Relaxed structures: amorphous Sn79Hf21 oxide

A learned potential made each cell by melting and quenching, and DFT then relaxed it at 0 K.

A cell of the glass, with its volume free (Hf7O66Sn26), relaxed in r2SCAN+rVV10:
99
Lattice="10.8558 0 0 0 10.8558 0 0 0 10.8558" pbc="T T T"
O 9.839 4.79 0.205
O 0.457 1.096 0.259
O 8.633 2.286 0.294
O 3.794 2.779 0.298
Sn 1.8 2.678 0.373
O 1.713 4.789 0.374
Sn 7.934 4.19 0.543
Sn 7.702 0.387 0.614
Sn 3.113 6.253 0.625
O 2.748 8.267 0.73
O 7.501 6.204 0.855
O 8.558 8.509 0.938
O 4.756 5.313 1.047
Sn 10.491 9.024 1.051
O 4.612 10.296 1.449
O 9.466 10.779 1.515
O 10.538 7.085 1.692
Sn 2.656 10.092 1.717
O 0.448 3.107 1.87
O 2.22 1.245 2.027
Hf 0.407 5.15 1.994
O 6.853 3.7 2.183
Hf 10.798 1.227 2.43
Sn 4.823 3.799 2.37
O 2.161 6.3 2.363
O 0.801 9.916 2.415
O 9.244 4.986 2.521
Sn 8.58 7.001 2.46
O 7.131 0.344 2.583
O 4.814 1.865 3.083
O 6.143 8.476 3.23
O 9.133 2.239 3.318
O 2.976 3.799 3.274
Sn 5.425 10.363 3.271
O 9.199 8.482 3.615
Sn 8.139 4.035 3.838
O 3.394 10.194 3.794
Sn 2.969 1.835 3.888
O 4.844 5.317 3.911
O 0.744 5.038 4.009
O 7.517 6.041 3.967
O 1.013 1.546 4.211
Hf 2.784 5.809 4.166
Hf 8.005 0.941 4.393
Sn 5.839 7.003 4.5
O 9.799 0.03 4.688
O 1.45 7.745 4.68
O 3.906 7.465 4.823
O 6.17 0.178 5.031
O 7.045 2.804 4.971
Sn 10.549 8.663 5.024
O 9.193 4.063 5.606
Sn 2.776 8.993 5.585
O 3.527 1.546 5.758
O 10.041 6.59 5.828
Sn 0.251 4.734 5.902
O 1.103 10.075 5.853
Sn 0.244 1.056 6.017
O 2.352 5.149 6.031
O 6.767 7.68 6.187
O 8.323 1.194 6.516
O 4.365 9.712 6.548
O 0.561 2.894 6.603
O 9.362 8.934 6.636
Hf 5.082 0.857 6.723
Sn 7.855 3.175 6.902
O 7.272 5.175 7.106
Sn 8.55 7.021 7.074
O 4.607 6.65 7.284
O 2.185 8.106 7.495
O 6.045 2.59 7.622
Sn 2.704 6.076 7.743
O 6.472 10.456 7.727
O 0.69 5.499 7.843
Hf 5.635 8.555 7.753
Hf 8.522 10.402 7.768
O 10.454 0.532 7.895
Sn 5.762 5.355 8.387
O 7.758 8.49 8.443
O 9.104 3.269 8.532
O 4.048 4.375 8.644
O 4.275 1.024 8.684
O 8.998 6.322 8.946
Sn 10.372 4.776 9.206
O 4.256 9.022 9.163
O 5.94 7.043 9.388
Sn 5.01 2.72 9.527
O 0.7 3.085 9.5
Sn 2.241 8.781 9.533
Sn 10.091 1.664 9.607
O 2.64 6.73 9.61
O 8.708 0.151 9.671
O 6.518 4.115 9.89
O 0.311 8.875 10.053
Sn 7.543 7.72 10.319
Sn 4.793 10.598 10.285
O 2.706 10.596 10.521
O 6.033 1.328 10.674
O 6.589 9.611 10.672

A cell of the glass, with its volume free (Hf7O66Sn26), relaxed in r2SCAN+rVV10:
99
Lattice="10.7388 0 0 0 10.7388 0 0 0 10.7388" pbc="T T T"
O 9.686 4.376 0.018
O 1.427 2.891 0.185
O 2.258 7.23 0.375
O 6.978 4.419 0.462
Hf 4.537 10.707 0.517
O 7.758 6.91 0.697
Sn 0.661 1.119 0.819
O 9.405 1.71 0.822
O 6 9.07 0.849
O 10.597 9.967 0.931
O 2.544 0.283 1.064
Sn 7.657 0.531 1.171
O 4.364 2.193 1.164
O 4.623 6.554 1.315
Sn 8.744 3.476 1.647
O 10.279 7.185 1.553
O 7.159 2.31 1.935
Sn 6.39 5.729 1.954
O 5.718 0.334 2.263
Sn 2.644 7.51 2.251
O 3.893 9.286 2.273
O 10.621 4.061 2.388
O 8.263 5.153 2.707
Sn 10.128 9.093 2.679
O 0.946 1.346 2.813
O 8.034 10.031 2.774
Sn 5.367 2.39 2.933
Sn 5.874 9.069 2.939
O 1.396 8.995 2.96
Sn 2.518 0.025 3.062
O 5.494 4.372 3.176
Sn 10.11 5.898 3.174
O 1.403 6.124 3.219
O 6.358 7.147 3.515
O 9.124 2.234 3.585
O 3.691 1.59 3.85
Sn 0.221 2.935 4
O 3.524 7.258 4.02
O 9.622 7.65 4.037
O 9.968 10.133 4.494
Sn 8.304 0.681 4.56
O 6.466 1.773 4.592
O 2.059 3.593 4.647
O 5.132 9.713 4.694
O 10.248 4.845 4.997
Hf 2.314 5.644 4.97
O 2.425 10.455 5.03
Sn 3.437 8.724 5.439
O 0.559 1.682 5.467
O 4.162 5.283 5.528
Sn 6.045 6.095 5.507
O 7.376 4.379 5.638
O 7.636 9.684 5.572
Sn 2.683 1.796 5.68
Sn 9.345 8.58 5.862
O 1.943 7.57 6.005
O 7.855 6.947 6.059
O 5.139 7.697 6.331
O 8.51 1.556 6.369
Sn 6.334 2.75 6.384
O 4.221 2.842 6.619
Sn 9.028 5.334 6.597
Hf 5.929 9.536 6.679
O 1.769 5.193 6.899
O 10.249 7.018 6.867
O 5.999 0.82 7.115
Sn 10.379 1.282 7.191
O 3.858 9.757 7.172
O 10.049 9.9 7.293
O 1.859 1.055 7.409
O 5.716 5.055 7.402
Sn 3.719 4.703 7.618
O 10.294 3.258 7.751
Sn 1.32 7.009 7.855
O 6.957 2.902 8.361
O 6.924 9.497 8.449
O 8.44 5.37 8.524
O 3.244 6.557 8.496
Sn 7.268 0.893 8.656
O 2.378 3.585 8.735
Hf 2.617 10.357 8.669
O 1.232 8.784 8.799
O 9.232 0.891 8.918
Hf 0.463 3.908 9.342
Hf 6.648 4.774 9.256
O 0.463 5.907 9.352
O 9.185 7.928 9.402
O 5.928 6.863 9.471
Hf 10.125 9.773 9.469
O 0.881 0.444 9.629
O 3.765 1.038 9.579
O 4.606 4.329 9.613
O 3.957 9.232 9.913
Sn 7.186 8.332 10.108
Sn 4.046 7.21 10.207
Sn 3.428 2.87 10.317
O 6.322 0.856 10.395
Sn 9.567 6.372 10.566
O 8.354 9.915 10.622

A cell of the glass, with its volume free (Hf7O66Sn26), relaxed in r2SCAN+rVV10:
99
Lattice="10.6632 0 0 0 10.6632 0 0 0 10.6632" pbc="T T T"
O 1.089 8.068 0.076
O 7.115 5.774 0.237
Sn 2.958 1.4 0.264
O 3.711 8.029 0.409
Sn 8 9.76 0.369
Sn 5.573 7.19 0.537
O 9.505 0.454 0.677
Hf 0.928 4.171 0.749
O 10.258 5.935 0.742
O 9.219 8.295 1.005
O 9.725 3.319 1.173
Hf 0.221 9.665 1.274
Sn 2.552 6.709 1.367
Sn 8.521 6.372 1.601
O 7.5 2.329 1.716
O 1.917 2.547 1.695
O 4.094 0.656 1.817
O 4.506 6.017 1.843
O 6.905 7.54 2.046
O 6.898 10.255 2.087
Sn 5.871 1.364 2.247
O 1.605 5.313 2.301
O 1.631 0.024 2.456
O 4.903 3.181 2.702
O 1.805 8.095 2.733
O 7.555 4.843 2.755
O 4.619 8.663 2.854
Sn 5.608 5.063 3.136
O 10.086 9.347 3.122
Sn 8.874 3.14 3.187
O 9.874 1.338 3.327
Sn 1.24 1.889 3.441
Sn 3.146 9.751 3.443
O 9.285 6.394 3.471
Sn 6.503 8.812 3.554
O 0.122 3.689 3.757
Sn 0.122 7.56 3.868
O 6.097 1.473 4.309
O 2.527 3.333 4.378
O 3.452 0.841 4.462
O 6.133 6.937 4.491
Sn 4.447 2.71 4.697
O 7.987 9.718 4.668
Sn 9.897 10.519 4.873
O 8.303 3.825 5.026
O 5.428 4.469 5.014
O 1.044 0.831 5.188
O 1.126 6.332 5.196
O 5.544 9.556 5.234
O 0.477 8.796 5.344
Sn 1.182 4.395 5.358
Hf 7.635 5.814 5.451
O 3.033 9.136 5.529
O 8.643 1.324 5.737
O 8.791 7.32 5.849
Sn 6.868 0.316 5.878
Hf 2.762 0.435 6.424
Hf 5.078 7.896 6.407
O 3.683 2.383 6.533
O 10.523 3.477 6.585
O 3.551 6.647 6.563
Hf 1.755 7.785 6.617
O 9.742 10.101 6.93
Hf 8.535 2.925 7.013
O 6.662 2.008 7.089
O 6.486 6.71 7.089
O 7.983 4.828 7.19
O 2.144 4.51 7.334
O 4.69 0.45 7.525
Sn 8.781 8.381 7.548
O 7.012 9.554 7.463
O 0.011 7.527 7.744
O 1.502 1.371 7.766
O 1.804 9.613 7.79
O 5.121 4.395 8.022
Sn 4.977 2.437 8.115
O 4.431 8.611 8.185
Sn 0.904 3.226 8.29
Sn 3.5 5.576 8.519
Sn 0.086 0.089 8.561
O 2.204 7.129 8.619
O 9.725 1.927 8.756
Sn 6.942 5.451 8.824
O 8.516 6.889 8.978
Sn 5.643 10.066 8.968
O 7.651 3.449 9.201
O 9.379 9.449 9.339
O 0.069 4.677 9.383
O 5.143 6.337 9.456
Sn 10.531 6.701 9.548
Sn 2.704 8.902 9.531
O 7.057 0.644 10.018
O 4.48 2.394 10.019
O 1.692 2.763 10.028
O 3.894 10.457 9.972
O 6.477 8.718 10.225
O 1.356 10.617 10.322
O 2.532 5.327 10.445
Sn 8.515 2.228 10.555

A cell of the glass, with its volume free (Hf7O66Sn26), relaxed in r2SCAN+rVV10:
99
Lattice="10.7828 0 0 0 10.7828 0 0 0 10.7828" pbc="T T T"
Hf 7.614 8.701 0.113
O 8.522 1.433 0.165
O 5.706 8.035 0.195
O 2.805 3.537 0.36
O 3.223 6.776 0.408
O 0.382 4.821 0.543
O 4.99 4.576 0.638
O 8.754 5.166 0.707
Sn 10.25 0.465 0.787
Sn 6.9 4.596 0.916
O 0.146 2.354 1.118
O 6.762 10.323 1.069
Hf 4.784 0.033 1.301
O 5.49 1.948 1.274
O 8.664 7.875 1.71
O 0.77 9.913 1.738
Sn 7.358 1.315 1.885
Sn 9.917 4.055 2.034
Sn 10.732 7.927 2.003
O 3.181 1.111 2.084
Hf 3.824 3.169 2.142
O 7.916 3.242 2.087
Sn 3.458 6.977 2.37
O 9.081 0.467 2.546
O 3.863 9.387 2.533
O 6.844 5.791 2.575
O 1.676 7.477 2.84
O 3.899 5.116 2.928
O 10.008 5.869 2.952
Sn 2.124 10.532 3.146
O 2.195 3.294 3.291
O 6.186 0.327 3.38
O 4.95 7.329 3.568
O 5.32 3.164 3.748
Sn 8.436 6.954 3.746
O 10.032 3.109 3.82
O 10.117 8.372 3.849
O 0.765 1.04 3.884
Sn 5.594 5.247 4.111
O 7.152 8.39 4.244
Hf 5.388 9.196 4.191
Sn 9.61 0.892 4.421
O 4.117 0.268 4.792
O 7.868 1.987 4.809
O 1.738 9.492 4.848
Hf 1.178 2.97 4.872
O 7.614 5.156 4.913
Sn 5.831 1.545 5
Sn 8.87 3.705 5.511
O 9.375 10.12 5.631
O 10.712 4.533 5.786
O 9.331 7.006 5.753
Hf 0.031 8.513 5.763
O 4.266 8.669 5.811
O 4.834 5.718 5.871
O 2.096 1.535 6.116
O 10.3 2.015 6.055
O 2.337 4.094 6.323
Sn 2.94 10.271 6.302
O 5.213 2.852 6.429
O 6.421 0.057 6.457
O 1.304 7.259 6.688
O 7.096 8.176 6.936
Sn 5.213 7.253 7.071
Sn 1.056 5.41 7.21
Sn 8.117 9.941 7.214
Sn 3.359 2.643 7.313
O 8.055 3.375 7.315
O 1.045 10.116 7.321
Sn 8.443 6.827 7.566
O 3.874 0.662 7.666
Sn 0.342 1.25 7.803
O 6.676 5.82 7.769
O 9.742 8.62 7.762
Sn 6.212 3.876 7.978
O 9.159 0.675 8.082
O 4.795 8.919 8.197
O 10.034 5.681 8.251
Sn 5.533 -0.001 8.535
O 1.902 2.262 8.657
O 4.339 3.79 8.674
O 4.158 6.552 8.734
O 6.381 1.796 8.757
O 10.255 2.883 9.002
Sn 8.335 2.225 9.137
O 1.722 4.969 9.085
O 7.243 9.859 9.091
Hf 0.349 9.19 9.317
O 2.206 8.781 9.456
O 8.338 7.173 9.622
O 0.547 0.383 9.799
O 7.282 3.926 9.775
Sn 4.018 8.264 9.927
Sn 3.579 5.104 10.03
Sn 1.052 3.221 10.248
Sn 9.942 6.032 10.214
O 4.367 10.437 10.234
O 9.52 9.608 10.664
O 0.271 7.555 10.769

A cell of the glass, with its volume free (Hf7O66Sn26), relaxed in r2SCAN+rVV10:
99
Lattice="10.6631 0 0 0 10.6631 0 0 0 10.6631" pbc="T T T"
Sn 9.234 1.155 0.206
O 1.172 5.727 0.323
O 10.126 3.038 0.446
O 0.415 8.347 0.398
O 3.917 4.538 0.737
O 9.143 6.415 0.776
O 6.862 4.028 0.905
O 2.714 10.278 0.936
O 8.76 9.976 0.997
O 0.367 0.549 1.154
O 7.366 8.007 1.336
O 4.728 8.318 1.428
Sn 3.713 6.528 1.549
O 4.727 1.895 1.609
O 1.766 3.046 1.599
Sn 7.236 5.983 1.573
Hf 4.665 10.298 1.623
Sn 6.748 2.139 1.846
Sn 0.177 6.879 1.925
O 8.794 1.76 2.201
O 6.478 0.099 2.399
Sn 3.573 3.391 2.433
Sn 10.496 3.006 2.461
O 2.067 7.592 2.577
Hf 1.626 0.041 2.694
O 5.467 6.073 2.659
O 10.529 5.057 2.773
Sn 8.005 9.376 2.752
O 2.969 5.275 3.028
O 9.708 8.156 3.188
O 3.566 10.658 3.358
O 6.704 2.947 3.614
O 7.814 5.8 3.61
O 0.984 1.754 3.666
O 6.697 8.538 4.068
O 3.684 2.708 4.237
O 9.483 3.302 4.166
O 0.646 9.971 4.203
O 8.456 10.438 4.449
Sn 2.431 6.671 4.454
Sn 6.133 6.662 4.525
Sn 9.537 5.312 4.605
Sn 8.054 1.898 4.663
O 0.487 6.633 4.665
Sn 4.372 1.048 5.046
O 4.213 7.287 5.1
O 6.362 0.9 5.243
Hf 10.463 8.53 5.353
Sn 0.768 1.109 5.591
O 5.447 5.184 5.706
O 9.072 6.912 5.769
Hf 6.818 9.616 5.841
O 2.704 5.166 5.877
O 1.895 8.247 5.904
O 2.64 0.49 6
O 4.788 9.84 5.952
O 9.507 1.517 6.139
O 7.735 3.272 6.202
O 10.166 4.515 6.371
O 6.54 7.566 6.442
O 8.732 9.096 6.703
O 4.579 2.348 6.773
O 1.499 2.584 6.804
O 0.321 10.182 6.799
Sn 5.984 3.767 6.941
Sn 4.064 6.292 6.981
Sn 3.119 9.432 7.081
Sn 1.298 4.584 7.233
Hf 8.222 7.143 7.6
Sn 9.249 0.148 7.691
O 7.138 0.102 7.774
Sn 8.945 3.619 7.874
O 2.011 6.371 7.917
O 7.815 5.259 7.956
O 4.372 7.997 8.024
Sn 3.042 2.041 8.136
O 4.928 4.992 8.238
O 3.909 0.228 8.342
O 6.749 3.044 8.691
O 9.265 1.854 8.805
O 2.539 3.916 8.773
O 10.627 4.289 8.83
O 9.92 7.409 8.824
O 1.881 9.092 8.798
Sn 5.9 0.967 9.105
O 7.292 8.133 9.219
O 1.586 1.604 9.53
Sn 1.318 7.234 9.541
O 9.887 10.188 9.533
O 4.524 2.374 9.639
Sn 5.262 8.039 9.946
Sn 5.448 4.199 10.051
Sn 1.299 10.392 10.184
O 3.316 7.183 10.334
O 5.417 10.036 10.304
Hf 1.253 3.746 10.356
O 5.92 6.186 10.55
Hf 8.891 8.309 10.505
O 7.217 1.403 10.655
